Relaxed surfaces of CaSiO3 (P-1)

Miller indices refer to the conventional cell with roughly a = 6.7 Å, b = 6.7 Å, c = 9.3 Å, alpha = 69.6°, beta = 83.5°, gamma = 76.2°. A slab's termination, or an adsorbate's site, needn't be the most stable one. Unless it was free, the lattice is the bulk crystal's, which may come from another functional.

A (100) slab (12 Ca, 36 O and 12 Si atoms), relaxed in r2SCAN:
60
Lattice="6.6932 0 0 3.2063 8.6945 0 0 0 29.0537" pbc="T T F"
O 4.566 3.849 7.645
O 3.473 1.31 8.306
Si 4.268 2.715 8.706
Ca 4.29 5.726 8.713
O 4.855 7.978 8.805
Si 2.773 0.275 9.384
O 5.514 2.275 9.633
O 3.177 3.529 9.752
Ca 6.323 0.232 9.922
O 7.132 8.23 10.268
O 1.897 1.315 10.411
O 2.947 6.573 10.454
Ca 7.481 6.004 10.937
Si 2.38 2.798 10.979
O 5.256 5.427 10.978
O 7.853 3.701 11.525
Si 4.06 6.3 11.595
Ca 5.588 3.138 11.725
O 6.009 0.748 12.179
O 3.393 2.539 12.225
O 4.611 7.747 12.196
Ca 3.653 0.279 12.77
O 3.325 5.59 12.906
O 7.603 6.745 13.04
Si 0.473 0.129 13.094
O 1.482 1.115 13.821
Ca 1.839 3.365 13.878
O 6.136 3.844 13.942
Si 8.945 6.428 13.871
O 3.054 7.812 14.269
O 4.972 1.519 14.784
O 8.583 5.487 15.111
Si 5.774 2.903 15.183
Ca 6.187 5.965 15.175
O 6.543 8.215 15.233
Si 4.347 0.508 15.959
O 7.116 2.586 16.014
O 4.7 3.741 16.148
Ca 1.166 0.357 16.283
O 4.633 6.791 16.828
O 3.415 1.583 16.857
O 8.71 8.583 16.875
Ca 2.438 6.193 17.329
Si 3.966 3.031 17.458
O 6.866 5.629 17.529
Ca 7.238 3.327 18.117
O 2.77 3.903 18.075
Si 5.646 6.532 18.075
O 5.079 2.758 18.599
O 6.129 8.016 18.643
O 0.894 1.101 18.786
Ca 5.19 0.404 19.131
O 4.849 5.801 19.302
O 9.205 7.055 19.421
Si 2.047 0.362 19.67
O 3.171 1.353 20.249
Ca 3.736 3.604 20.34
Si 3.758 6.615 20.348
O 4.553 8.02 20.748
O 3.46 5.482 21.409

A (011) slab (12 Ca, 36 O and 12 Si atoms), relaxed in r2SCAN:
60
Lattice="6.6507 0 0 0.5651 9.3506 0 0 0 26.3531" pbc="T T F"
O 5.424 3.049 7.547
O 0.83 1.367 7.891
O 2.695 8.313 8.051
Si 6.7 2.757 8.419
O 6.125 6.858 8.54
Ca 4.986 8.81 8.473
O 3.794 5.433 8.628
Ca 1.682 6.229 8.561
Ca 3.538 3.212 8.748
Si 1.662 0.293 8.794
O 1.198 3.855 8.77
O 3.027 0.995 9.37
Si 5.022 6.077 9.392
O 6.015 2.246 9.896
O 1.212 9.33 10.087
O 4.392 7.344 10.346
O 5.627 5.031 10.533
O 1.867 6.395 10.86
Si 6.601 1.196 10.988
O 3.465 3.472 11.123
Si 3.233 6.982 11.49
Ca 1.178 4.222 11.593
Ca 3.177 1.122 11.731
Si 4.624 4.399 11.731
O 5.454 0.502 11.876
O 1.01 1.901 11.968
O 3.972 5.789 12.384
Ca 0.476 7.797 12.431
O 2.909 8.276 12.371
O 5.603 3.778 12.828
O 0.864 5.815 13.525
Ca 5.991 1.796 13.922
O 3.558 1.317 13.982
O 2.496 3.804 13.969
O 5.457 7.692 14.385
O 1.013 9.091 14.477
Si 1.843 5.194 14.622
Ca 3.29 8.471 14.622
Ca 5.289 5.371 14.76
Si 3.234 2.611 14.863
O 3.002 6.121 15.231
Si 6.517 8.397 15.365
O 4.601 3.198 15.493
O 0.84 4.562 15.82
O 2.075 2.249 16.007
O 5.255 0.263 16.266
O 0.452 7.347 16.457
Si 1.446 3.516 16.961
O 3.44 8.598 16.984
O 5.27 5.738 17.583
Ca 2.929 6.381 17.605
Si 4.805 9.3 17.56
O 2.673 4.159 17.725
O 0.342 2.735 17.814
Ca 4.785 3.364 17.792
Ca 1.481 0.783 17.88
Si 6.418 6.836 17.934
O 3.772 1.28 18.303
O 5.637 8.226 18.462
O 1.043 6.544 18.806

A (110) slab (18 Ca, 54 O and 18 Si atoms), relaxed in r2SCAN:
90
Lattice="8.2174 0 0 1.7604 9.0981 0 0 0 30.1521" pbc="T T F"
Ca 8.35 0.997 8.031
Ca 4.008 6.567 8.124
O 2.069 1.584 8.641
O 2.229 7.883 8.6
O 5.68 7.798 8.767
O 6.343 0.384 8.868
O 8.558 5.098 8.923
O 3.358 4.742 9.016
Ca 7.912 7.259 9.166
O 7.353 2.652 9.272
O 5.957 4.855 9.334
O 4.774 2.515 9.545
Si 7.465 4.249 9.697
Si 6.116 1.627 9.842
Si 4.561 4.104 9.848
Si 2.141 1.454 10.211
Si 2.414 8.028 10.226
Si 5.367 8.026 10.332
O 0.774 0.509 10.633
O 3.867 7.311 10.56
O 3.367 0.484 10.802
Ca 1.891 4.925 10.815
O 9.465 7.261 10.992
O 2.046 2.702 11.197
O 6.515 7.339 11.2
O 7.77 4.304 11.283
O 6.244 1.366 11.417
O 4.361 4.353 11.423
Ca 6.117 5.376 12.539
Ca 4.21 2.302 12.555
Ca 8.181 2.342 12.55
Ca 8.052 8.362 12.6
O 6.226 3.234 13.694
O 4.564 0.324 13.76
O 7.968 0.34 13.811
O 2.156 1.9 13.938
O 7.683 6.404 13.931
O 4.731 6.509 14.042
Ca 3.868 8.746 14.206
O 0.845 4.132 14.362
O 3.438 4.136 14.401
O 2.121 6.415 14.364
Si 3.563 5.726 14.813
Si 8.875 5.736 14.757
Si 2.137 3.191 14.871
Si 4.792 0.503 15.339
Si 6.219 3.038 15.281
Si 7.697 0.492 15.395
O 4.918 2.092 15.751
O 7.51 2.096 15.79
O 7.994 8.912 15.788
Ca 6.248 6.58 15.947
O 5.385 8.817 16.11
O 6.2 4.328 16.214
O 2.433 8.922 16.221
O 8.605 5.888 16.341
O 3.792 5.905 16.393
O 2.13 2.994 16.458
Ca 2.239 0.853 17.613
Ca 4.145 3.926 17.598
Ca 8.392 3.887 17.602
Ca 2.064 6.964 17.552
O 3.995 1.876 18.729
O 2.111 4.863 18.736
O 0.586 1.925 18.869
O 6.31 3.527 18.955
O 3.601 7.987 18.952
O 8.868 8.066 19.16
Ca 6.465 1.303 19.337
O 4.988 5.745 19.35
O 7.582 5.72 19.519
O 6.249 8.016 19.592
Si 4.749 7.3 19.82
Si 6.214 4.774 19.941
Si 7.702 7.299 19.926
Si 3.795 2.125 20.304
Si 2.24 4.601 20.311
Si 0.891 1.98 20.455
O 3.582 3.714 20.607
O 2.398 1.374 20.818
O 1.003 3.576 20.88
Ca 2.204 8.068 20.987
O 4.998 1.486 21.136
O 8.015 1.131 21.229
O 2.013 5.844 21.285
O 4.436 7.528 21.385
O 6.287 4.644 21.511
O 7.887 7.443 21.552
Ca 6.108 8.76 22.028
Ca 8.223 5.231 22.121

A (221) slab (24 Ca, 72 O and 24 Si atoms), relaxed in r2SCAN with the first 54 atoms held:
120
Lattice="8.2174 0 0 -0.6224 17.3801 0 0 0 28.4479" pbc="T T F"
Si 1.998 0.053 11.791
O 5.433 13.935 11.832
O 0.713 1.112 11.983
O 3.304 1.091 12.001
Si 6.907 14.675 12.043
Si 4.002 14.744 12.083
O 1.277 10.834 12.176
O 6.128 10.9 12.216
Ca 3.758 11.668 12.361
Ca 7.872 5.69 12.455
O 3.713 9.427 12.767
O 6.077 0.431 12.863
O 7.837 8.078 12.957
O 1.361 16.462 13.053
Ca 6.042 2.819 13.364
Ca 1.316 14.221 13.459
O 7.164 14.989 13.603
O 3.797 15.055 13.643
Si 1.072 11.144 13.737
O 2.393 7.418 13.819
O 4.984 7.396 13.836
Si 6.384 11.214 13.777
Si 3.699 8.456 14.028
O -0.359 11.954 13.987
O 6.345 5.08 14.095
O 1.064 5.065 14.22
O 2.25 12.114 14.228
Ca 7.432 17.273 14.189
Ca 3.477 17.286 14.259
Si 7.832 8.723 14.419
O 5.187 12.098 14.353
O 3.673 5.224 14.461
O 0.921 9.761 14.629
O 6.548 9.782 14.612
Si 2.242 6.034 14.711
Si 5.147 5.965 14.671
O 7.734 2.123 14.805
O 4.367 2.19 14.845
Ca 1.998 2.958 14.989
Ca 5.489 14.36 15.084
O 1.952 0.717 15.395
O 3.694 9.101 15.491
O 5.455 16.748 15.585
O 7.818 7.752 15.681
Ca 3.659 11.489 15.992
Ca 7.773 5.51 16.087
O 5.403 6.278 16.232
O 2.037 6.345 16.272
Si 7.529 2.434 16.365
Si 4.624 2.503 16.405
O 0.01 16.088 16.447
O 2.601 16.066 16.465
O 6.098 3.244 16.616
Si 1.316 17.126 16.657
O 7.848 10.3 8.438
Ca 1.893 3.317 8.562
O 6.65 7.713 8.697
O 2.298 5.423 8.788
O 1.04 7.896 8.862
O 5.558 5.099 8.957
Si 7.863 8.847 9.037
Ca 3.342 17.221 9.408
O 3.609 2.155 9.456
O 0.194 2.404 9.548
Si 6.481 6.291 9.504
Si 1.283 6.421 9.532
O -0.196 5.696 9.712
Ca 6.182 2.992 9.755
O 5.932 0.761 10.155
O 1.467 16.936 10.294
Ca 3.886 5.453 10.635
O 7.782 9.081 10.644
Ca -0.358 11.532 10.62
O 1.871 6.575 11.046
O 5.891 6.574 11.013
Si 3.455 2.429 11.067
Si 0.509 2.511 11.133
O 2.019 3.265 11.181
O 4.181 16.129 11.205
O 6.782 16.124 11.265
Si 5.527 17.157 11.404
O 4.626 3.42 11.52
O -0.196 13.668 11.501
O 2.873 13.694 11.663
O 7.592 3.442 11.775
Ca 1.489 8.647 11.772
Ca 5.949 8.657 11.841
Ca 5.583 8.522 16.607
Ca 1.824 8.531 16.676
O 3.939 13.736 16.673
O 0.441 3.484 16.785
O 3.51 3.51 16.947
O 6.905 13.759 16.928
Si 6.004 0.021 17.044
O 7.35 1.05 17.243
O 4.749 1.054 17.183
O 1.295 13.914 17.267
Si 2.804 14.668 17.315
O 1.443 10.604 17.401
O 5.64 10.604 17.435
Si -0.142 14.75 17.381
Ca 3.672 5.647 17.828
O 3.749 8.098 17.804
Ca 7.645 11.725 17.813
O 1.847 0.243 18.154
O 5.599 16.418 18.293
O 3.51 11.483 18.736
Ca 5.349 14.187 18.693
Si 2.03 10.758 18.916
Si 5.05 10.887 18.944
O 3.12 14.775 18.899
O -0.296 15.024 18.992
Ca 7.567 17.338 19.039
Si 3.668 8.332 19.411
O 5.974 12.079 19.491
O 2.273 9.283 19.586
O 1.016 11.755 19.66
O 4.881 9.465 19.751
Ca 1.421 13.862 19.886
O 3.684 6.878 20.01

A (111) slab (18 Ca, 54 O and 18 Si atoms), relaxed in r2SCAN with the first 56 atoms held:
90
Lattice="8.2174 0 0 -2.3828 9.0595 0 0 0 33.422" pbc="T T F"
O 1.415 7.64 11.758
Ca 3.896 8.493 11.824
O 3.882 4.222 12.552
O -0.264 1.449 12.987
Si 1.211 2.219 13
Si 6.523 2.297 12.983
O -0.242 5.458 13.125
O 5.345 1.226 13.171
O 2.408 1.205 13.296
Ca -0.277 7.888 13.339
Si 3.896 4.785 14.042
O 5.202 5.839 14.142
O 1.047 3.346 14.215
O 6.674 3.362 14.238
O 2.611 5.854 14.165
Si -0.237 4.416 14.338
Ca 3.936 1.312 15.041
O 1.25 7.996 15.084
O -1.687 7.974 15.209
O 3.901 3.743 15.254
Si 5.353 6.904 15.397
Si 2.448 6.982 15.38
O 3.922 7.752 15.392
O -0.223 4.979 15.828
Ca 7.98 0.708 16.556
O 5.61 1.485 16.64
O 2.244 1.56 16.621
Ca 5.878 3.841 16.742
Ca 1.924 3.873 16.68
O 2.192 6.229 16.782
O 5.558 6.154 16.8
Ca -0.178 7.006 16.866
O -0.192 2.735 17.594
Si 5.354 0.732 18.042
Si 2.449 0.81 18.025
O 1.497 9.022 18.03
O 3.901 3.971 18.168
O -1.112 8.799 18.213
O 4.169 8.778 18.338
Ca 3.867 6.402 18.381
Si -0.178 3.298 19.084
O 1.128 4.352 19.184
O 6.755 4.368 19.207
O 2.6 1.876 19.28
O 5.191 1.86 19.257
Si 3.906 2.93 19.38
O 5.394 6.51 20.126
Ca 5.696 8.886 20.083
O -0.173 2.257 20.297
O 2.457 6.488 20.251
Si 1.279 5.418 20.439
Si 6.592 5.496 20.422
O -0.152 6.265 20.435
O 3.92 3.493 20.87
Ca 1.523 8.281 21.598
O 6.387 0.074 21.664
O -0.323 4.699 8.173
Si -0.285 5.925 9.162
O 1.012 7.011 9.212
O -1.608 6.966 9.306
Ca -0.298 2.894 9.815
O 7.68 0.326 10.07
O 4.65 0.344 10.171
Si -1.802 8.277 10.308
Si 1.155 8.263 10.275
O -0.32 9.011 10.39
O -0.218 5.151 10.606
Ca 3.817 2.023 11.489
O 1.453 2.943 11.573
O 6.313 3.011 11.556
Ca 1.602 5.291 11.836
Ca 6.124 5.298 11.789
O 6.04 7.581 11.778
O 1.762 0.133 21.644
Ca 1.679 2.417 21.633
Ca 6.2 2.424 21.586
O 6.349 4.772 21.849
O 1.489 4.703 21.866
Ca 3.985 5.691 21.933
O -0.198 2.563 22.815
O 5.74 7.763 23.032
Si -0.996 8.497 23.114
Si 4.265 8.511 23.147
O 3.152 7.37 23.251
O 0.122 7.389 23.352
Ca -0.117 4.82 23.607
O 1.193 0.749 24.116
O 6.79 0.703 24.21
Si -0.131 1.789 24.26
O -0.092 3.015 25.249

A (210) slab (24 Ca, 72 O and 24 Si atoms), relaxed in r2SCAN:
120
Lattice="9.2669 0 0 -3.8769 12.8602 0 0 0 29.4541" pbc="T T F"
O 1.26 11.451 7.605
Ca 2.99 12.79 8.038
O -1.475 11.779 8.299
O 5.148 12.485 8.292
Ca 5.681 3.832 8.524
O 7.09 2.175 8.602
Si 0.152 11.918 8.636
O 4.327 0.728 8.77
Si -2.706 12.67 8.997
O 1.799 1.358 9.065
O 3.74 3.305 9.214
O 0.323 4.448 9.43
Si 3.312 1.78 9.529
Ca -0.541 6.365 9.536
O 6.626 5.449 9.87
O 0.314 11.309 10.126
Si 7.315 1.889 10.17
O 6.882 0.39 10.53
O -2.828 12.212 10.568
O 3.516 6.265 10.693
O -0.46 2.201 10.788
Si 0.251 3.71 10.823
O 6.339 3.06 10.917
O 3.488 1.618 11.145
O -1.48 7.87 11.105
Ca -1.469 10.434 11.111
Si 6.793 4.616 11.278
O 0.888 6.892 11.282
Ca 5.445 7.349 11.366
Ca 4.38 11.617 11.408
Ca 3.674 4.041 11.5
O -0.904 4.583 11.74
Ca 1.029 12.736 11.738
O 1.502 3.597 11.802
Si 2.485 6.832 11.763
O 5.638 9.7 11.914
O 2.872 8.427 12.027
Ca 1.525 1.071 12.214
Si -0.286 7.703 12.183
O 5.821 5.226 12.38
O 0.384 9.198 12.395
O 2.381 11.008 12.621
O -1.01 11.912 12.814
Si 1.946 9.494 12.882
O 2.573 6.023 13.147
O 5.075 12.812 13.213
Si 5.76 9.377 13.495
O -0.575 6.97 13.567
O 5.353 7.85 13.739
O 5.736 0.782 13.78
Ca 0.728 4.872 13.916
O -1.945 9.69 13.97
Si -1.262 11.203 14.221
O 0.725 2.405 14.257
O 3.154 1.434 14.36
Ca 7.776 1.862 14.437
O 4.837 10.419 14.381
Ca 6.631 6.089 14.496
O 2.024 9.157 14.461
Si 5.246 12.01 14.599
Si 4.724 1.401 14.855
O 7.946 4.254 14.993
Ca 3.339 7.323 14.958
Ca 2.194 11.549 15.017
O 5.133 2.993 15.073
O -2.451 11.977 15.095
Si 1.965 2.209 15.233
O -0.022 11.007 15.197
O 2.649 3.722 15.484
Ca -0.024 8.539 15.539
O 4.617 5.561 15.715
O 4.234 12.63 15.674
O 1.278 6.442 15.887
Si 4.21 4.035 15.959
O 4.895 0.599 16.241
O -1.87 7.388 16.307
O 1.713 1.499 16.64
Si 8.024 3.918 16.572
O 7.589 2.404 16.833
O 0.319 4.214 17.059
O 4.149 8.186 17.074
Ca -0.822 12.34 17.24
Si 0.99 5.709 17.271
O 7.098 4.984 17.427
O 4.332 3.711 17.54
Ca 8.942 0.676 17.716
Si -1.781 6.579 17.691
O 1.608 8.829 17.714
O -0.799 9.815 17.652
Ca 5.59 1.795 18.046
Ca 6.296 9.37 17.955
Ca 4.525 6.062 18.088
O -0.184 6.519 18.172
Si 3.177 8.795 18.176
Ca 2.172 2.977 18.343
O 2.184 5.541 18.349
O -2.785 11.794 18.309
O 3.631 10.352 18.537
Si 0.452 9.702 18.632
O 1.163 11.211 18.666
O 6.455 7.146 18.761
O 6.965 0.161 18.924
O 3.531 1.199 18.886
O 0.39 2.103 19.328
Si 2.655 11.523 19.284
O 3.344 7.963 19.584
Ca 1.245 7.047 19.918
Si -2.609 11.631 19.925
O 0.38 8.964 20.024
O -3.036 10.107 20.241
O -1.095 12.054 20.389
Si 3.41 0.742 20.457
O -3.624 12.684 20.685
Si 0.552 1.494 20.819
Ca 4.29 9.58 20.93
O 2.88 11.237 20.852
O 4.822 0.927 21.162
O 2.179 1.632 21.156
Ca 6.98 0.621 21.416
O -0.557 1.96 21.849
